Relaxed structures: CaB2O4

In CaB2O4, every Ca atom was replaced by Mg, Zn, Sr or Cd. Each began in the structure of CaB2O4, and the atoms and the lattice relaxed within its symmetry.

CaB2O4 (Cccm), relaxed in r2SCAN+D3(BJ) (our DFT code):
{"group": "Cccm", "cell": {"a": 4.034, "b": 8.098, "c": 8.133}, "sites": [["B", "8l", 0.0002, 0.2567, 0.5], ["Ca", "4a", 0, 0, 0.25], ["O", "8k", 0.25, 0.25, 0.3667], ["O", "8l", 0.243, 0.1163, 0]]}

CaB2O4 (Cccm), relaxed in SCAN+rVV10 (VASP):
{"group": "Cccm", "cell": {"a": 4.044, "b": 8.098, "c": 8.145}, "sites": [["B", "8l", 0.0002, 0.257, 0.5], ["Ca", "4a", 0, 0, 0.25], ["O", "8k", 0.25, 0.25, 0.3669], ["O", "8l", 0.243, 0.1163, 0]]}

CaB2O4 (Cccm), relaxed in B3LYP (our DFT code):
{"group": "Cccm", "cell": {"a": 4.059, "b": 8.241, "c": 8.277}, "sites": [["B", "8l", 0.0002, 0.2564, 0.5], ["Ca", "4a", 0, 0, 0.25], ["O", "8k", 0.25, 0.25, 0.3694], ["O", "8l", 0.2423, 0.119, 0]]}

CaB2O4 (Cccm), relaxed in LDA (CP2K):
{"group": "Cccm", "cell": {"a": 4.033, "b": 8.017, "c": 8.057}, "sites": [["B", "8l", 0.0002, 0.2572, 0.5], ["Ca", "4a", 0, 0, 0.25], ["O", "8k", 0.25, 0.25, 0.3658], ["O", "8l", 0.2417, 0.1153, 0]]}

MgB2O4 (Cccm), relaxed in PBEsol (our DFT code):
{"group": "Cccm", "cell": {"a": 4.043, "b": 7.526, "c": 7.527}, "sites": [["B", "8l", 0.0004, 0.2601, 0.5], ["Mg", "4a", 0, 0, 0.25], ["O", "8k", 0.25, 0.25, 0.3561], ["O", "8l", 0.2372, 0.1063, 0]]}

MgB2O4 (Cccm), relaxed in HSE06 (our DFT code):
{"group": "Cccm", "cell": {"a": 4.026, "b": 7.538, "c": 7.536}, "sites": [["B", "8l", 0.0004, 0.2597, 0.5], ["Mg", "4a", 0, 0, 0.25], ["O", "8k", 0.25, 0.25, 0.3573], ["O", "8l", 0.2373, 0.1076, 0]]}

MgB2O4 (Cccm), relaxed in B3LYP (our DFT code):
{"group": "Cccm", "cell": {"a": 4.052, "b": 7.604, "c": 7.601}, "sites": [["B", "8l", 0.0004, 0.2598, 0.5], ["Mg", "4a", 0, 0, 0.25], ["O", "8k", 0.25, 0.25, 0.3584], ["O", "8l", 0.237, 0.1087, 0]]}

ZnB2O4 (Cccm), unstable to distortion according to a learned potential, relaxed in PBEsol (our DFT code):
{"group": "Cccm", "cell": {"a": 4.044, "b": 7.563, "c": 7.539}, "sites": [["B", "8l", 0.0006, 0.2601, 0.5], ["O", "8k", 0.25, 0.25, 0.3564], ["O", "8l", 0.2365, 0.1071, 0], ["Zn", "4a", 0, 0, 0.25]]}

ZnB2O4 (Cccm), unstable to distortion according to a learned potential, relaxed in HSE06 (our DFT code):
{"group": "Cccm", "cell": {"a": 4.026, "b": 7.6, "c": 7.582}, "sites": [["B", "8l", 0.0005, 0.2595, 0.5], ["O", "8k", 0.25, 0.25, 0.3582], ["O", "8l", 0.2368, 0.1088, 0], ["Zn", "4a", 0, 0, 0.25]]}

ZnB2O4 (Cccm), unstable to distortion according to a learned potential, relaxed in B3LYP (our DFT code):
{"group": "Cccm", "cell": {"a": 4.053, "b": 7.693, "c": 7.673}, "sites": [["B", "8l", 0.0005, 0.2596, 0.5], ["O", "8k", 0.25, 0.25, 0.3598], ["O", "8l", 0.2366, 0.1104, 0], ["Zn", "4a", 0, 0, 0.25]]}

SrB2O4 (Cccm), relaxed in HSE06 (our DFT code):
{"group": "Cccm", "cell": {"a": 4.035, "b": 8.619, "c": 8.67}, "sites": [["B", "8l", 0.0001, 0.2546, 0.5], ["O", "8k", 0.25, 0.25, 0.3753], ["O", "8l", 0.2448, 0.1246, 0], ["Sr", "4a", 0, 0, 0.25]]}

SrB2O4 (Cccm), relaxed in B3LYP (our DFT code):
{"group": "Cccm", "cell": {"a": 4.065, "b": 8.697, "c": 8.748}, "sites": [["B", "8l", 0.0001, 0.2548, 0.5], ["O", "8k", 0.25, 0.25, 0.3763], ["O", "8l", 0.2447, 0.1256, 0], ["Sr", "4a", 0, 0, 0.25]]}

CdB2O4 (Cccm), relaxed in r2SCAN+D3(BJ) (our DFT code):
{"group": "Cccm", "cell": {"a": 4.027, "b": 8.025, "c": 8.041}, "sites": [["B", "8l", 0.0003, 0.2578, 0.5], ["Cd", "4a", 0, 0, 0.25], ["O", "8k", 0.25, 0.25, 0.3653], ["O", "8l", 0.2407, 0.1152, 0]]}

CdB2O4 (Cccm), relaxed in SCAN+rVV10 (VASP):
{"group": "Cccm", "cell": {"a": 4.038, "b": 8.027, "c": 8.039}, "sites": [["B", "8l", 0.0004, 0.2582, 0.5], ["Cd", "4a", 0, 0, 0.25], ["O", "8k", 0.25, 0.25, 0.3653], ["O", "8l", 0.2405, 0.1153, 0]]}

CdB2O4 (Cccm), relaxed in HSE06 (our DFT code):
{"group": "Cccm", "cell": {"a": 4.026, "b": 8.092, "c": 8.105}, "sites": [["B", "8l", 0.0003, 0.2572, 0.5], ["Cd", "4a", 0, 0, 0.25], ["O", "8k", 0.25, 0.25, 0.3669], ["O", "8l", 0.24, 0.1169, 0]]}

CdB2O4 (Cccm), relaxed in B3LYP (our DFT code):
{"group": "Cccm", "cell": {"a": 4.055, "b": 8.182, "c": 8.195}, "sites": [["B", "8l", 0.0003, 0.2574, 0.5], ["Cd", "4a", 0, 0, 0.25], ["O", "8k", 0.25, 0.25, 0.3683], ["O", "8l", 0.2399, 0.1183, 0]]}

CdB2O4 (Cccm), relaxed in LDA (CP2K):
{"group": "Cccm", "cell": {"a": 4.028, "b": 7.985, "c": 8.001}, "sites": [["B", "8l", 0.0004, 0.2583, 0.5], ["Cd", "4a", 0, 0, 0.25], ["O", "8k", 0.25, 0.25, 0.365], ["O", "8l", 0.2392, 0.1151, 0]]}

SrB2O4 (Cccm), held on the lattice of CaB2O4, relaxed in HSE06 (our DFT code):
{"group": "Cccm", "cell": {"a": 4.031, "b": 8.176, "c": 8.211}, "sites": [["B", "8l", 0.0003, 0.2557, 0.5], ["O", "8k", 0.25, 0.25, 0.3697], ["O", "8l", 0.2467, 0.1191, 0], ["Sr", "4a", 0, 0, 0.25]]}

SrB2O4 (Cccm), held on the lattice of CaB2O4, relaxed in B3LYP (our DFT code):
{"group": "Cccm", "cell": {"a": 4.059, "b": 8.242, "c": 8.277}, "sites": [["B", "8l", 0.0003, 0.2561, 0.5], ["O", "8k", 0.25, 0.25, 0.3706], ["O", "8l", 0.2467, 0.12, 0], ["Sr", "4a", 0, 0, 0.25]]}
